Relaxed structures from a DFT study of As on N's site in AlN (P63mc)

They can include metastable forms, forms that only their symmetry keeps from distorting, and reference structures, such as a clean host or a free molecule. Many lattices were held, and may come from another functional. Learned potentials proposed many of the starting structures, and made any amorphous part.

A supercell with the defect (80 Al, 1 As and 79 N atoms, charge +3, net moment 1 μB), relaxed in HSE06:
160
Lattice="-12.4285 0 0 6.2142 -5.3817 9.9579 -1.5536 13.4542 0" pbc="T T T"
Al -9.306 1.758 -0.001
Al -6.216 1.798 0.032
Al -3.108 1.796 0.029
Al -4.652 4.482 0.011
Al -1.555 4.472 0
Al -3.092 7.177 0.008
Al -10.87 9.877 0.003
Al -7.747 9.885 0.008
Al -4.653 9.867 0.009
Al -1.554 9.863 0.014
Al -3.12 12.544 0.012
Al -12.436 12.553 0.005
Al -9.328 12.558 0.028
Al -6.214 12.567 0.019
Al -10.779 6.211 1.534
N -10.858 4.381 1.731
N -9.237 7.201 1.748
N -10.877 -0.912 1.898
N -7.769 -0.904 1.925
N -4.654 -0.893 1.921
N -1.555 -0.914 1.903
N -9.31 1.77 1.9
N -6.212 1.794 1.933
N -3.103 1.794 1.926
N -0.004 1.775 1.89
N -7.761 4.483 1.89
N -4.651 4.483 1.917
N -1.535 4.498 1.903
N -6.187 7.174 1.883
N -3.049 7.17 1.905
N -10.88 9.843 1.902
N -1.524 9.827 1.907
N -7.757 9.865 1.901
N -4.646 9.858 1.904
Al -9.31 3.568 2.438
Al 0.01 3.569 2.436
Al -7.745 6.279 2.44
N 0.226 7.047 2.388
Al -9.311 8.967 2.445
Al -10.873 0.882 2.473
Al -7.757 0.889 2.504
Al -4.659 0.899 2.511
Al -1.556 0.883 2.486
Al -6.207 3.584 2.5
Al -3.098 3.585 2.497
Al -4.642 6.279 2.476
Al -6.203 8.965 2.478
Al -3.096 8.966 2.503
Al -10.878 11.656 2.491
Al -7.761 11.661 2.487
Al -4.661 11.654 2.496
Al -1.553 11.655 2.486
Al -1.563 6.245 2.576
Al 0.022 9.004 2.583
As 1.243 6.443 3.96
N -9.307 3.555 4.349
N -9.332 -1.79 4.388
N -6.21 -1.783 4.392
N -3.118 -1.796 4.399
N -0.022 -1.746 4.379
N -7.744 0.892 4.427
N -4.665 0.906 4.446
N -1.571 0.9 4.387
N 1.553 0.9 4.376
N -6.221 3.581 4.427
N -3.104 3.596 4.401
N -0.032 3.568 4.351
N -7.76 6.285 4.353
N -4.692 6.279 4.371
N -9.335 9.011 4.358
N -6.229 8.964 4.381
N -3.122 8.979 4.404
N -1.673 6.294 4.457
N -0.083 9.099 4.458
Al -7.775 -0.915 4.96
Al -4.659 -0.902 4.977
Al -1.571 -0.885 4.966
Al 1.546 -0.892 4.977
Al -9.311 1.757 4.954
Al -6.21 1.795 5.008
Al -3.1 1.808 4.975
Al -0.016 1.754 4.956
Al 1.551 4.192 5.024
Al -7.782 4.49 4.956
Al -4.658 4.497 4.96
Al -1.569 4.495 5.005
Al -6.201 7.179 4.972
Al -3.209 7.195 5.012
Al -9.083 7.337 5.046
Al -7.751 9.898 4.961
Al -4.68 9.866 4.975
Al 1.527 9.896 5.016
Al -1.63 9.967 5.014
Al -0.393 7.43 5.208
N 1.549 4.501 6.847
N -6.233 -3.614 6.855
N -3.118 -3.611 6.868
N -0.022 -3.572 6.906
N 3.093 -3.588 6.903
N -7.785 -0.921 6.855
N -4.657 -0.924 6.903
N -1.547 -0.897 6.86
N 1.552 -0.891 6.879
N -3.083 1.804 6.901
N 0.019 1.813 6.851
N 3.094 1.811 6.852
N -7.791 4.502 6.851
N -4.651 4.514 6.855
N -1.542 4.501 6.889
N -9.347 7.176 6.861
N -6.238 7.167 6.871
N -3.128 7.185 6.902
N -0.063 7.219 6.992
N -6.197 1.788 7.071
Al -6.244 -1.825 7.43
Al -3.071 -1.83 7.43
Al -7.849 0.843 7.411
Al -4.575 0.847 7.411
Al -1.509 0.887 7.429
Al -3.103 3.623 7.44
Al -6.212 3.692 7.408
Al 0.002 -1.781 7.485
Al 3.092 -1.797 7.483
Al 1.553 0.899 7.465
Al -0.013 3.59 7.481
Al 3.114 3.593 7.478
Al -7.779 6.279 7.488
Al -4.674 6.298 7.487
Al -1.6 6.277 7.538
Al 1.516 6.296 7.473
Al -6.224 8.963 7.464
Al -3.117 8.974 7.495
Al -0.02 9.023 7.547
Al 3.085 8.984 7.494
N -6.256 -1.839 9.317
N -3.054 -1.84 9.317
N -1.487 0.88 9.315
N 4.646 0.873 9.331
Al -6.232 1.809 9.266
N -6.208 3.624 9.329
N -3.096 3.639 9.327
N -4.664 -4.491 9.363
N -1.541 -4.496 9.387
N 1.553 -4.469 9.419
N 4.645 -4.504 9.376
N 0.017 -1.796 9.38
N 3.112 -1.795 9.382
N 1.585 0.896 9.366
N 0.011 3.589 9.367
N 3.116 3.585 9.365
N -7.778 6.27 9.373
N -4.667 6.28 9.38
N -1.56 6.286 9.412
N 1.546 6.272 9.361
N -4.621 0.873 9.484
Al -4.653 -1.086 9.808
Al -2.947 1.875 9.818
Al -1.53 -0.909 9.94
Al 0.044 1.793 9.948
Al -6.229 -3.627 9.952

A supercell with the defect (80 Al, 1 As and 79 N atoms, charge +3, net moment 3 μB), relaxed in HSE06:
160
Lattice="-12.4285 0 0 6.2142 -5.3817 9.9579 -1.5536 13.4542 0" pbc="T T T"
Al -12.437 1.77 0.008
Al -6.215 1.793 0.016
Al -3.113 1.8 0.025
Al -4.662 4.478 0.002
Al -6.194 7.172 0.003
Al -3.129 7.173 0.002
Al -7.757 9.888 0.018
Al -4.662 9.872 0.015
Al -1.564 9.888 0.015
Al -12.425 12.563 0.01
Al -9.32 12.562 0.015
Al -6.21 12.566 0.02
Al -3.117 12.558 0.017
Al -10.875 6.28 1.587
N -10.875 4.434 1.812
N -9.279 7.202 1.81
N -0.043 7.203 1.811
N -10.873 -0.899 1.903
N -7.767 -0.901 1.91
N -4.657 -0.891 1.913
N -1.562 -0.898 1.909
N -9.317 1.784 1.897
N -6.214 1.794 1.913
N -3.11 1.799 1.917
N -0.003 1.784 1.905
N -7.772 4.486 1.898
N -4.662 4.481 1.905
N -1.55 4.488 1.899
N -6.211 7.176 1.897
N -3.111 7.177 1.897
N -10.875 9.861 1.895
N -7.764 9.873 1.91
N -4.662 9.87 1.909
N -1.557 9.872 1.905
Al -10.873 0.89 2.483
Al -7.759 0.891 2.49
Al -4.66 0.901 2.505
Al -1.566 0.893 2.491
Al -9.308 3.57 2.458
Al -6.211 3.583 2.493
Al -3.111 3.586 2.496
Al -0.013 3.572 2.461
Al -7.753 6.275 2.459
Al -4.661 6.273 2.473
Al -1.57 6.277 2.459
Al -9.317 8.989 2.464
Al -6.21 8.971 2.484
Al -3.111 8.974 2.484
Al -0.005 8.99 2.465
Al -10.875 11.664 2.489
Al -7.76 11.673 2.492
Al -4.666 11.663 2.502
Al -1.557 11.672 2.483
As -10.881 6.272 4.03
N -9.322 -1.797 4.388
N -6.2 -1.771 4.397
N -3.116 -1.796 4.406
N -0.006 -1.767 4.381
N -7.747 0.884 4.395
N -4.659 0.905 4.415
N -1.579 0.889 4.396
N 1.555 0.899 4.388
N -9.301 3.549 4.373
N -0.021 3.55 4.374
N -6.22 3.585 4.402
N -3.102 3.589 4.403
N -7.733 6.279 4.374
N -4.661 6.264 4.372
N -1.589 6.28 4.374
N -9.303 9.01 4.376
N -6.215 8.963 4.39
N -3.105 8.969 4.39
N -0.021 9.013 4.377
Al -7.767 -0.907 4.973
Al -4.653 -0.881 4.997
Al -1.566 -0.9 4.975
Al 1.555 -0.9 4.978
Al -9.292 1.729 4.972
Al -0.03 1.728 4.971
Al -6.208 1.791 4.993
Al -3.115 1.797 4.994
Al -7.761 4.478 4.987
Al -4.662 4.478 4.972
Al -1.561 4.48 4.989
Al -6.159 7.18 4.979
Al -3.164 7.183 4.978
Al -7.726 9.921 4.974
Al -4.662 9.868 4.979
Al -1.594 9.93 4.978
Al 1.552 9.885 4.995
Al 1.553 4.072 5.137
Al -8.98 7.38 5.135
Al -0.348 7.385 5.138
N -6.22 -3.601 6.867
N -3.106 -3.602 6.873
N 0.005 -3.592 6.872
N 3.105 -3.591 6.885
N -7.776 -0.904 6.869
N -4.66 -0.894 6.925
N -1.546 -0.904 6.87
N 1.553 -0.896 6.875
N -6.211 1.793 6.922
N -3.11 1.794 6.923
N 0.006 1.802 6.865
N 3.101 1.803 6.866
N -7.779 4.493 6.877
N -4.661 4.498 6.868
N -1.543 4.494 6.878
N 1.553 4.465 6.919
N -9.308 7.186 6.918
N -6.22 7.172 6.872
N -3.101 7.173 6.871
N -0.016 7.189 6.92
Al -6.235 -1.805 7.447
Al -3.085 -1.813 7.445
Al -7.786 0.882 7.445
Al -1.535 0.881 7.446
Al -6.211 3.612 7.445
Al -3.11 3.613 7.446
Al 0.005 -1.793 7.472
Al 3.1 -1.789 7.473
Al -4.66 0.897 7.48
Al 1.553 0.892 7.467
Al -0.03 3.574 7.512
Al 3.136 3.574 7.512
Al -7.744 6.266 7.514
Al -4.659 6.285 7.475
Al -1.578 6.266 7.516
Al 1.551 6.28 7.483
Al -6.212 8.969 7.472
Al -3.104 8.969 7.474
Al 0.002 9.007 7.52
Al 3.099 9.003 7.516
N -6.246 -1.823 9.344
N -3.076 -1.822 9.343
N -1.517 0.883 9.341
N 4.624 0.884 9.341
N -6.223 3.633 9.341
N -3.098 3.633 9.342
N -4.663 -4.483 9.368
N -1.543 -4.492 9.369
N 1.555 -4.479 9.392
N 4.649 -4.486 9.39
N 0.005 -1.801 9.369
N 3.101 -1.798 9.37
N 1.553 0.892 9.364
N -0.004 3.587 9.389
N 3.109 3.589 9.388
N -7.771 6.29 9.388
N -4.659 6.291 9.368
N -1.55 6.287 9.39
N 1.55 6.278 9.366
N -4.661 0.899 9.515
Al -4.66 -1.027 9.832
Al -6.325 1.861 9.833
Al -2.996 1.86 9.834
Al -1.538 -0.909 9.948
Al 4.644 -0.907 9.95
Al -4.661 4.506 9.949
Al -3.094 -3.615 9.954
